Relaxed structures from a DFT study of Pd on Cu's site at the 1/2⟨110⟩ edge dislocation in Cu (Fm-3m)

They can include metastable forms and reference structures, such as a clean host or a free molecule. Learned potentials proposed many of the starting structures, and made any amorphous part.

The defect in the dipole's cell (Cu743Pd), relaxed in PBEsol with the first 506 atoms held:
744
Lattice="39.2928 0 0 0.0652 24.6673 2.1821 0 0 8.7284" pbc="T T T"
Cu 5.089 1.185 0.643
Cu 7.713 1.241 0.63
Cu 12.999 1.242 0.629
Cu 15.63 1.194 0.639
Cu 10.354 1.254 0.627
Cu 18.799 7.198 0.646
Cu 36.534 0.855 0.705
Cu 39.145 0.963 0.687
Cu 2.47 1.083 0.664
Cu 4.413 7.314 0.707
Cu 16.393 7.328 0.745
Cu 6.801 7.376 0.841
Cu 14.007 7.36 0.882
Cu 9.194 7.347 0.952
Cu 11.606 7.337 0.968
Cu 11.69 3.262 1.247
Cu 1.09 3.043 1.344
Cu 19.637 3.057 1.338
Cu 3.714 3.163 1.313
Cu 6.355 3.248 1.277
Cu 14.358 3.248 1.267
Cu 17.007 3.177 1.303
Cu 9.016 3.266 1.251
Cu 25.071 9.005 1.345
Cu 27.552 8.967 1.328
Cu 30.038 8.955 1.322
Cu 32.524 8.962 1.328
Cu 35.009 8.998 1.342
Cu 32.599 2.797 1.386
Cu 35.184 2.846 1.381
Cu 37.776 2.931 1.367
Cu 22.6 9.085 1.366
Cu 37.483 9.075 1.36
Cu 0.648 9.191 1.385
Cu 20.147 9.207 1.397
Cu 3.089 9.328 1.43
Cu 17.708 9.346 1.448
Cu 37.361 15.303 1.44
Cu 5.526 9.432 1.498
Cu 15.269 9.433 1.52
Cu 0.508 15.44 1.487
Cu 2.964 15.559 1.514
Cu 5.437 15.64 1.531
Cu 15.375 15.643 1.532
Cu 7.921 15.679 1.546
Cu 12.893 15.679 1.548
Cu 10.399 9.442 1.607
Cu 12.832 9.444 1.587
Cu 7.966 9.455 1.571
Cu 10.407 15.689 1.554
Cu 10.356 5.27 1.825
Cu 13.034 5.269 1.841
Cu 4.961 5.233 1.935
Cu 15.742 5.24 1.909
Cu 7.671 5.276 1.856
Cu 21.044 5.02 2.031
Cu 38.989 5.01 2.039
Cu 2.3 5.124 2.001
Cu 18.425 5.138 1.986
Cu 28.745 4.833 2.072
Cu 31.298 4.831 2.073
Cu 23.625 4.925 2.056
Cu 26.189 4.862 2.068
Cu 33.853 4.858 2.071
Cu 36.414 4.918 2.061
Cu 33.744 11.046 2.075
Cu 36.209 11.102 2.103
Cu 38.665 11.208 2.132
Cu 1.818 11.341 2.164
Cu 18.982 11.357 2.171
Cu 4.266 11.46 2.203
Cu 6.72 11.522 2.248
Cu 16.533 11.468 2.212
Cu 36.041 17.319 2.158
Cu 38.456 17.451 2.243
Cu 35.344 23.451 2.234
Cu 37.963 23.549 2.213
Cu 1.288 23.669 2.191
Cu 3.9 23.779 2.171
Cu 16.947 23.789 2.17
Cu 6.506 23.856 2.16
Cu 9.114 23.892 2.158
Cu 11.727 23.894 2.159
Cu 14.338 23.862 2.16
Cu 9.175 11.532 2.286
Cu 11.625 11.528 2.291
Cu 14.078 11.518 2.26
Cu 1.626 17.575 2.27
Cu 4.123 17.67 2.273
Cu 6.636 17.729 2.274
Cu 14.188 17.732 2.275
Cu 9.154 17.755 2.276
Cu 11.671 17.755 2.277
Cu 3.779 1.138 2.835
Cu 6.399 1.22 2.817
Cu 14.316 1.224 2.814
Cu 16.941 1.15 2.831
Cu 9.031 1.251 2.81
Cu 11.678 1.251 2.809
Cu 24.998 6.94 2.784
Cu 27.512 6.899 2.781
Cu 30.03 6.886 2.78
Cu 32.547 6.896 2.782
Cu 35.064 6.934 2.784
Cu 22.495 7.017 2.787
Cu 37.572 7.008 2.784
Cu 0.765 7.115 2.794
Cu 20.02 7.13 2.805
Cu 3.209 7.248 2.841
Cu 34.956 13.138 2.828
Cu 35.231 0.814 2.894
Cu 37.838 0.906 2.879
Cu 1.16 1.023 2.858
Cu 17.591 7.269 2.869
Cu 37.408 13.226 2.871
Cu 0.561 13.357 2.907
Cu 3.01 13.484 2.937
Cu 17.794 13.494 2.938
Cu 5.608 7.36 2.953
Cu 15.2 7.36 2.996
Cu 5.47 13.57 2.965
Cu 7.936 13.607 2.993
Cu 10.403 13.612 3.007
Cu 12.869 13.604 2.997
Cu 15.334 13.572 2.97
Cu 0.148 19.567 3.039
Cu 2.738 19.674 3.008
Cu 5.306 19.753 2.991
Cu 7.864 19.8 2.985
Cu 10.417 19.815 2.985
Cu 12.971 19.803 2.987
Cu 15.529 19.76 2.993
Cu 12.81 7.347 3.118
Cu 7.995 7.365 3.088
Cu 36.807 19.45 3.092
Cu 10.399 7.336 3.155
Cu 7.683 3.263 3.444
Cu 10.353 3.264 3.428
Cu 13.026 3.259 3.437
Cu 39.077 2.984 3.539
Cu 2.4 3.104 3.512
Cu 18.324 3.12 3.504
Cu 5.032 3.214 3.477
Cu 15.685 3.222 3.467
Cu 23.833 9.04 3.537
Cu 26.311 8.982 3.518
Cu 28.795 8.958 3.506
Cu 31.281 8.956 3.506
Cu 33.767 8.975 3.517
Cu 36.248 9.031 3.533
Cu 33.891 2.817 3.567
Cu 36.479 2.884 3.558
Cu 21.371 9.142 3.562
Cu 38.715 9.129 3.553
Cu 1.87 9.259 3.587
Cu 18.926 9.278 3.602
Cu 4.307 9.389 3.643
Cu 36.143 15.245 3.589
Cu 38.58 15.371 3.648
Cu 14.05 9.445 3.74
Cu 16.489 9.4 3.664
Cu 6.747 9.452 3.719
Cu 1.733 15.503 3.684
Cu 4.199 15.605 3.705
Cu 16.613 15.611 3.704
Cu 6.678 15.664 3.721
Cu 9.164 15.687 3.733
Cu 11.65 15.686 3.735
Cu 14.135 15.665 3.723
Cu 38.032 21.527 3.731
Cu 1.356 21.648 3.703
Cu 3.956 21.751 3.683
Cu 6.545 21.821 3.673
Cu 14.296 21.827 3.674
Cu 9.128 21.856 3.671
Cu 11.711 21.858 3.672
Cu 9.183 9.448 3.778
Cu 11.615 9.441 3.786
Cu 9.018 5.274 4.016
Cu 11.693 5.269 4.009
Cu 17.093 5.196 4.133
Cu 6.315 5.265 4.074
Cu 14.385 5.262 4.051
Cu 24.909 4.889 4.246
Cu 35.132 4.884 4.25
Cu 22.338 4.968 4.228
Cu 37.699 4.961 4.234
Cu 0.993 5.065 4.204
Cu 19.741 5.077 4.194
Cu 3.622 5.183 4.154
Cu 32.511 11.035 4.245
Cu 27.468 4.844 4.253
Cu 30.021 4.828 4.255
Cu 32.575 4.841 4.255
Cu 34.978 11.068 4.271
Cu 37.438 11.149 4.3
Cu 0.595 11.273 4.329
Cu 5.203 23.822 4.347
Cu 15.642 23.831 4.346
Cu 7.809 23.879 4.34
Cu 10.42 23.897 4.341
Cu 13.033 23.882 4.341
Cu 3.041 11.406 4.365
Cu 17.758 11.419 4.373
Cu 5.492 11.499 4.407
Cu 15.305 11.501 4.418
Cu 37.243 17.382 4.391
Cu 0.389 17.517 4.444
Cu 36.653 23.495 4.406
Cu 39.272 23.609 4.384
Cu 2.595 23.727 4.363
Cu 7.948 11.531 4.452
Cu 10.4 11.53 4.475
Cu 12.851 11.526 4.461
Cu 2.872 17.626 4.455
Cu 5.379 17.704 4.455
Cu 7.895 17.745 4.457
Cu 12.93 17.747 4.459
Cu 15.445 17.709 4.456
Cu 10.413 17.758 4.459
Cu 2.47 1.083 5.029
Cu 5.089 1.185 5.007
Cu 7.713 1.241 4.994
Cu 12.999 1.242 4.993
Cu 15.63 1.194 5.003
Cu 10.354 1.254 4.991
Cu 26.254 6.915 4.964
Cu 28.771 6.889 4.962
Cu 31.288 6.888 4.963
Cu 33.806 6.911 4.966
Cu 23.744 6.974 4.967
Cu 36.32 6.966 4.966
Cu 21.253 7.069 4.975
Cu 38.819 7.058 4.969
Cu 1.993 7.179 4.992
Cu 18.799 7.198 5.011
Cu 36.183 13.174 5.033
Cu 36.534 0.855 5.07
Cu 39.145 0.963 5.051
Cu 4.413 7.314 5.071
Cu 16.393 7.328 5.109
Cu 38.631 13.289 5.072
Cu 1.784 13.423 5.105
Cu 4.239 13.533 5.133
Cu 16.565 13.54 5.136
Cu 6.801 7.376 5.206
Cu 14.007 7.36 5.246
Cu 6.703 13.594 5.162
Cu 9.17 13.612 5.185
Cu 11.636 13.61 5.187
Cu 14.101 13.593 5.167
Cu 38.132 19.508 5.243
Cu 1.447 19.623 5.204
Cu 4.023 19.717 5.18
Cu 6.586 19.781 5.169
Cu 9.141 19.811 5.166
Cu 11.694 19.812 5.167
Cu 14.249 19.785 5.171
Cu 9.194 7.347 5.316
Cu 11.606 7.337 5.332
Cu 6.355 3.248 5.641
Cu 14.358 3.248 5.632
Cu 9.016 3.266 5.615
Cu 11.69 3.262 5.612
Cu 35.184 2.846 5.746
Cu 37.776 2.931 5.731
Cu 1.09 3.043 5.708
Cu 19.637 3.057 5.702
Cu 3.714 3.163 5.677
Cu 17.007 3.177 5.668
Cu 25.071 9.005 5.709
Cu 27.552 8.967 5.693
Cu 30.038 8.955 5.686
Cu 32.524 8.962 5.692
Cu 35.009 8.998 5.707
Cu 22.6 9.085 5.73
Cu 37.483 9.075 5.724
Cu 32.599 2.797 5.75
Cu 0.648 9.191 5.75
Cu 20.147 9.207 5.761
Cu 3.089 9.328 5.794
Cu 17.708 9.346 5.812
Cu 37.361 15.303 5.804
Cu 5.526 9.432 5.862
Cu 15.269 9.433 5.884
Cu 7.966 9.455 5.936
Cu 0.508 15.44 5.851
Cu 2.964 15.559 5.878
Cu 5.437 15.64 5.896
Cu 15.375 15.643 5.896
Cu 7.921 15.679 5.91
Cu 10.407 15.689 5.918
Cu 12.893 15.679 5.912
Cu 36.717 21.469 5.93
Cu 39.343 21.589 5.898
Cu 2.658 21.703 5.874
Cu 5.251 21.791 5.859
Cu 7.837 21.843 5.854
Cu 13.003 21.847 5.855
Cu 15.589 21.798 5.86
Cu 10.42 21.861 5.854
Cu 10.399 9.442 5.971
Cu 12.832 9.444 5.951
Cu 7.671 5.276 6.22
Cu 10.356 5.27 6.189
Cu 13.034 5.268 6.205
Cu 18.425 5.138 6.35
Cu 4.961 5.233 6.299
Cu 15.742 5.24 6.273
Cu 28.745 4.833 6.436
Cu 31.298 4.831 6.437
Cu 23.625 4.925 6.421
Cu 26.189 4.862 6.432
Cu 33.853 4.858 6.435
Cu 36.414 4.918 6.425
Cu 21.044 5.02 6.395
Cu 38.989 5.01 6.403
Cu 2.3 5.124 6.365
Cu 33.744 11.046 6.439
Cu 36.209 11.102 6.468
Cu 38.665 11.208 6.496
Cu 1.818 11.341 6.528
Cu 18.982 11.357 6.535
Cu 36.041 17.319 6.522
Cu 3.9 23.779 6.536
Cu 16.947 23.789 6.534
Cu 6.506 23.856 6.524
Cu 9.114 23.892 6.523
Cu 11.727 23.894 6.523
Cu 14.338 23.862 6.525
Cu 4.266 11.46 6.567
Cu 6.72 11.522 6.612
Cu 9.175 11.532 6.65
Cu 14.078 11.518 6.624
Cu 16.533 11.468 6.577
Cu 38.456 17.451 6.607
Cu 1.626 17.575 6.634
Cu 4.123 17.67 6.637
Cu 6.636 17.729 6.638
Cu 14.188 17.732 6.639
Cu 9.154 17.755 6.641
Cu 11.671 17.755 6.642
Cu 35.344 23.451 6.598
Cu 37.963 23.549 6.577
Cu 1.288 23.669 6.555
Cu 11.625 11.528 6.655
Cu 24.998 6.94 7.148
Cu 27.512 6.899 7.145
Cu 30.03 6.886 7.144
Cu 32.547 6.896 7.146
Cu 35.064 6.934 7.148
Cu 37.572 7.008 7.148
Cu 37.838 0.906 7.243
Cu 1.16 1.023 7.222
Cu 3.779 1.138 7.199
Cu 6.399 1.22 7.181
Cu 14.316 1.224 7.178
Cu 16.941 1.15 7.195
Cu 9.031 1.251 7.173
Cu 11.678 1.251 7.173
Cu 22.495 7.017 7.151
Cu 0.765 7.115 7.157
Cu 20.02 7.13 7.168
Cu 3.209 7.248 7.204
Cu 17.591 7.269 7.233
Cu 34.956 13.138 7.192
Cu 37.408 13.226 7.235
Cu 35.231 0.814 7.258
Cu 5.608 7.36 7.316
Cu 0.561 13.357 7.271
Cu 3.01 13.484 7.302
Cu 17.794 13.494 7.303
Cu 5.47 13.57 7.33
Cu 15.334 13.572 7.334
Cu 7.864 19.8 7.349
Cu 10.417 19.815 7.349
Cu 15.2 7.36 7.36
Cu 7.936 13.607 7.357
Cu 10.403 13.612 7.371
Cu 12.869 13.604 7.362
Cu 0.148 19.567 7.403
Cu 2.738 19.674 7.372
Cu 5.306 19.753 7.355
Cu 12.971 19.803 7.351
Cu 15.529 19.76 7.357
Cu 10.399 7.336 7.519
Cu 12.809 7.347 7.482
Cu 7.995 7.365 7.452
Cu 36.807 19.45 7.456
Cu 5.032 3.214 7.841
Cu 15.685 3.222 7.83
Cu 7.683 3.263 7.808
Cu 10.353 3.264 7.792
Cu 13.026 3.259 7.801
Cu 33.891 2.817 7.931
Cu 36.479 2.884 7.921
Cu 39.077 2.984 7.902
Cu 2.4 3.104 7.875
Cu 18.324 3.12 7.868
Cu 23.833 9.04 7.901
Cu 26.311 8.982 7.882
Cu 28.795 8.958 7.869
Cu 31.281 8.956 7.869
Cu 33.767 8.975 7.881
Cu 36.248 9.031 7.896
Cu 21.371 9.142 7.926
Cu 38.715 9.129 7.917
Cu 1.87 9.259 7.951
Cu 18.926 9.278 7.965
Cu 4.307 9.389 8.007
Cu 16.489 9.4 8.028
Cu 36.143 15.245 7.954
Cu 38.58 15.371 8.013
Cu 1.733 15.503 8.049
Cu 3.956 21.751 8.048
Cu 6.545 21.821 8.037
Cu 14.296 21.827 8.038
Cu 9.128 21.856 8.036
Cu 11.711 21.858 8.036
Cu 9.183 9.448 8.142
Cu 14.05 9.445 8.104
Cu 6.747 9.452 8.083
Cu 4.199 15.605 8.07
Cu 16.613 15.611 8.069
Cu 6.678 15.664 8.086
Cu 9.164 15.687 8.098
Cu 11.65 15.686 8.099
Cu 14.135 15.665 8.088
Cu 38.032 21.527 8.095
Cu 1.356 21.648 8.067
Cu 11.615 9.441 8.15
Cu 6.315 5.265 8.438
Cu 9.018 5.274 8.38
Cu 11.693 5.269 8.373
Cu 14.385 5.262 8.414
Cu 3.622 5.183 8.518
Cu 17.093 5.196 8.497
Cu 27.468 4.844 8.616
Cu 30.021 4.828 8.618
Cu 32.575 4.841 8.619
Cu 24.909 4.889 8.609
Cu 35.132 4.884 8.613
Cu 22.338 4.968 8.592
Cu 37.699 4.961 8.597
Cu 0.993 5.065 8.568
Cu 19.741 5.077 8.558
Cu 32.511 11.035 8.608
Cu 34.978 11.068 8.635
Cu 37.438 11.149 8.663
Cu 0.595 11.273 8.693
Cu 3.041 11.406 8.729
Cu 17.758 11.419 8.737
Cu 39.272 23.609 8.749
Cu 2.595 23.727 8.727
Cu 5.203 23.822 8.711
Cu 15.642 23.831 8.711
Cu 7.809 23.879 8.705
Cu 10.42 23.897 8.706
Cu 13.033 23.882 8.706
Cu 5.492 11.499 8.771
Cu 7.948 11.531 8.816
Cu 10.4 11.53 8.839
Cu 12.851 11.526 8.825
Cu 15.305 11.501 8.782
Cu 37.243 17.382 8.756
Cu 0.389 17.517 8.809
Cu 2.872 17.626 8.82
Cu 5.379 17.704 8.82
Cu 7.895 17.745 8.822
Cu 12.93 17.747 8.823
Cu 15.445 17.709 8.821
Cu 10.413 17.758 8.824
Cu 36.653 23.495 8.771
Cu 26.254 6.915 9.328
Cu 28.771 6.889 9.326
Cu 31.288 6.888 9.327
Cu 33.806 6.911 9.329
Cu 23.744 6.974 9.331
Cu 36.32 6.966 9.33
Cu 21.253 7.069 9.338
Cu 38.819 7.058 9.332
Cu 1.993 7.179 9.356
Cu 36.183 13.174 9.398
Cu 38.631 13.289 9.437
Cu 1.784 13.423 9.47
Cu 4.239 13.533 9.498
Cu 16.565 13.54 9.501
Cu 6.703 13.594 9.527
Cu 9.17 13.612 9.549
Cu 14.101 13.593 9.532
Cu 4.023 19.717 9.545
Cu 6.586 19.781 9.534
Cu 9.141 19.811 9.531
Cu 11.694 19.812 9.532
Cu 14.249 19.785 9.536
Cu 11.636 13.61 9.552
Cu 38.132 19.508 9.608
Cu 1.447 19.623 9.568
Cu 2.658 21.703 10.239
Cu 5.251 21.791 10.224
Cu 7.837 21.843 10.218
Cu 13.003 21.847 10.22
Cu 15.589 21.798 10.224
Cu 10.42 21.861 10.219
Cu 36.717 21.469 10.295
Cu 39.343 21.589 10.263
Cu 31.318 0.749 0.714
Cu 26.095 0.791 0.709
Cu 28.708 0.754 0.712
Cu 33.928 0.782 0.715
Cu 23.484 0.869 0.699
Cu 20.87 0.977 0.682
Cu 18.25 1.097 0.66
Cu 27.433 2.802 1.382
Cu 30.017 2.784 1.384
Cu 22.249 2.943 1.362
Cu 24.846 2.854 1.376
Cu 25.179 15.199 1.368
Cu 34.924 15.206 1.37
Cu 22.746 15.318 1.441
Cu 20.305 15.453 1.485
Cu 17.849 15.568 1.512
Cu 28.855 17.305 1.914
Cu 31.263 17.299 1.92
Cu 26.473 17.211 1.998
Cu 33.656 17.268 2.022
Cu 26.345 11.049 2.078
Cu 28.813 11.03 2.055
Cu 31.278 11.031 2.054
Cu 23.881 11.109 2.108
Cu 21.427 11.22 2.137
Cu 24.083 17.338 2.16
Cu 21.66 17.464 2.24
Cu 27.433 23.41 2.238
Cu 30.074 23.388 2.243
Cu 32.718 23.4 2.245
Cu 24.797 23.468 2.226
Cu 22.176 23.565 2.208
Cu 19.557 23.684 2.188
Cu 19.195 17.586 2.266
Cu 16.699 17.676 2.272
Cu 25.142 13.138 2.83
Cu 27.6 13.109 2.785
Cu 30.05 13.113 2.765
Cu 32.501 13.111 2.785
Cu 24.79 0.824 2.887
Cu 27.4 0.767 2.893
Cu 30.017 0.751 2.897
Cu 32.626 0.763 2.898
Cu 22.175 0.923 2.875
Cu 19.559 1.039 2.854
Cu 22.688 13.234 2.872
Cu 20.244 13.371 2.908
Cu 20.678 19.581 3.036
Cu 18.093 19.684 3.007
Cu 23.291 19.471 3.083
Pd 26.022 19.373 3.177
Cu 28.751 19.378 3.229
Cu 31.411 19.371 3.225
Cu 34.11 19.375 3.173
Cu 20.944 2.999 3.534
Cu 26.404 15.177 3.514
Cu 28.837 15.2 3.457
Cu 31.269 15.196 3.459
Cu 33.704 15.189 3.514
Cu 26.14 2.822 3.562
Cu 28.724 2.787 3.566
Cu 31.309 2.788 3.568
Cu 23.549 2.893 3.553
Cu 23.958 15.242 3.587
Cu 21.525 15.384 3.646
Cu 19.078 15.514 3.682
Cu 22.088 21.548 3.728
Cu 19.478 21.662 3.703
Cu 16.882 21.761 3.683
Cu 27.431 21.419 3.806
Cu 30.083 21.386 3.807
Cu 32.749 21.38 3.797
Cu 35.4 21.422 3.766
Cu 24.703 21.468 3.77
Cu 27.646 17.288 4.138
Cu 30.056 17.307 4.085
Cu 32.462 17.282 4.143
Cu 27.579 11.038 4.247
Cu 30.045 11.031 4.233
Cu 25.113 11.072 4.275
Cu 22.653 11.159 4.304
Cu 20.204 11.289 4.336
Cu 25.253 17.228 4.296
Cu 34.848 17.278 4.274
Cu 22.868 17.396 4.389
Cu 20.43 17.528 4.439
Cu 26.112 23.431 4.416
Cu 28.763 23.406 4.429
Cu 31.403 23.395 4.429
Cu 34.034 23.42 4.423
Cu 23.477 23.519 4.404
Cu 20.861 23.627 4.382
Cu 18.249 23.741 4.361
Cu 17.95 17.635 4.452
Cu 20.869 0.977 5.047
Cu 18.249 1.098 5.025
Cu 26.371 13.119 4.99
Cu 28.825 13.114 4.953
Cu 31.275 13.111 4.952
Cu 33.729 13.119 4.987
Cu 23.914 13.177 5.035
Cu 28.704 0.748 5.075
Cu 26.095 0.787 5.072
Cu 31.321 0.751 5.08
Cu 33.929 0.783 5.08
Cu 23.487 0.864 5.062
Cu 21.467 13.302 5.073
Cu 19.02 13.437 5.106
Cu 21.979 19.522 5.241
Cu 19.379 19.635 5.202
Cu 16.808 19.726 5.181
Cu 24.625 19.399 5.335
Cu 35.467 19.403 5.312
Cu 27.426 19.376 5.42
Cu 30.086 19.374 5.416
Cu 32.76 19.368 5.387
Cu 30.054 15.2 5.632
Cu 27.433 2.8 5.746
Cu 30.015 2.781 5.748
Cu 22.25 2.941 5.726
Cu 24.846 2.853 5.74
Cu 25.18 15.197 5.742
Cu 27.62 15.195 5.662
Cu 32.486 15.189 5.662
Cu 34.924 15.206 5.734
Cu 22.743 15.312 5.802
Cu 20.304 15.452 5.848
Cu 17.848 15.568 5.876
Cu 26.06 21.387 5.945
Cu 23.404 21.484 5.927
Cu 20.783 21.604 5.897
Cu 18.179 21.715 5.874
Cu 28.752 21.389 5.991
Cu 31.417 21.381 5.99
Cu 34.077 21.392 5.965
Cu 28.854 17.301 6.278
Cu 31.263 17.298 6.284
Cu 28.812 11.033 6.419
Cu 31.278 11.03 6.417
Cu 26.345 11.051 6.442
Cu 26.456 17.276 6.383
Cu 33.656 17.268 6.386
Cu 23.881 11.109 6.473
Cu 21.428 11.221 6.502
Cu 24.065 17.315 6.529
Cu 21.654 17.463 6.603
Cu 19.194 17.586 6.631
Cu 16.699 17.676 6.636
Cu 27.427 23.4 6.598
Cu 30.082 23.394 6.612
Cu 32.721 23.402 6.61
Cu 24.8 23.456 6.586
Cu 22.173 23.565 6.575
Cu 19.555 23.685 6.553
Cu 27.598 13.115 7.15
Cu 30.051 13.111 7.128
Cu 32.502 13.111 7.148
Cu 22.179 0.918 7.237
Cu 19.56 1.038 7.218
Cu 25.142 13.141 7.197
Cu 22.69 13.237 7.237
Cu 30.011 0.745 7.258
Cu 24.791 0.823 7.25
Cu 27.4 0.765 7.256
Cu 32.625 0.761 7.262
Cu 20.244 13.371 7.272
Cu 20.675 19.581 7.4
Cu 18.093 19.684 7.372
Cu 26.019 19.382 7.53
Cu 34.111 19.375 7.537
Cu 23.302 19.459 7.452
Cu 28.747 19.371 7.591
Cu 31.418 19.37 7.591
Cu 28.842 15.194 7.82
Cu 31.271 15.195 7.822
Cu 26.14 2.822 7.926
Cu 28.725 2.787 7.929
Cu 31.307 2.785 7.931
Cu 23.549 2.893 7.916
Cu 20.945 2.997 7.897
Cu 26.402 15.193 7.879
Cu 33.705 15.189 7.878
Cu 23.961 15.249 7.957
Cu 21.526 15.384 8.011
Cu 19.079 15.515 8.046
Cu 16.883 21.761 8.048
Cu 24.733 21.433 8.112
Cu 27.397 21.38 8.144
Cu 35.399 21.422 8.131
Cu 22.095 21.542 8.093
Cu 19.48 21.662 8.066
Cu 30.079 21.381 8.175
Cu 32.749 21.38 8.162
Cu 27.657 17.277 8.493
Cu 30.061 17.304 8.45
Cu 32.463 17.281 8.507
Cu 27.579 11.037 8.609
Cu 30.046 11.029 8.596
Cu 25.112 11.072 8.639
Cu 25.267 17.285 8.635
Cu 34.848 17.278 8.639
Cu 22.652 11.16 8.668
Cu 20.205 11.29 8.7
Cu 20.865 23.624 8.745
Cu 18.25 23.741 8.725
Cu 22.87 17.392 8.757
Cu 20.432 17.529 8.804
Cu 17.95 17.635 8.817
Cu 26.113 23.427 8.776
Cu 28.748 23.39 8.786
Cu 31.401 23.392 8.793
Cu 34.034 23.42 8.788
Cu 23.489 23.507 8.763
Cu 28.828 13.106 9.315
Cu 31.276 13.111 9.316
Cu 26.371 13.116 9.352
Cu 33.729 13.119 9.351
Cu 23.913 13.178 9.4
Cu 21.467 13.305 9.438
Cu 19.021 13.437 9.47
Cu 16.809 19.726 9.545
Cu 24.627 19.419 9.641
Cu 21.981 19.522 9.602
Cu 19.381 19.635 9.567
Cu 27.4 19.363 9.718
Cu 35.466 19.403 9.677
Cu 30.077 19.373 9.777
Cu 32.758 19.367 9.753
Cu 27.629 15.173 10.02
Cu 30.056 15.2 9.997
Cu 32.487 15.189 10.027
Cu 18.181 21.714 10.238
Cu 26.063 21.418 10.302
Cu 28.73 21.377 10.346
Cu 34.076 21.392 10.33
Cu 23.412 21.488 10.287
Cu 20.786 21.603 10.26
Cu 31.413 21.378 10.352
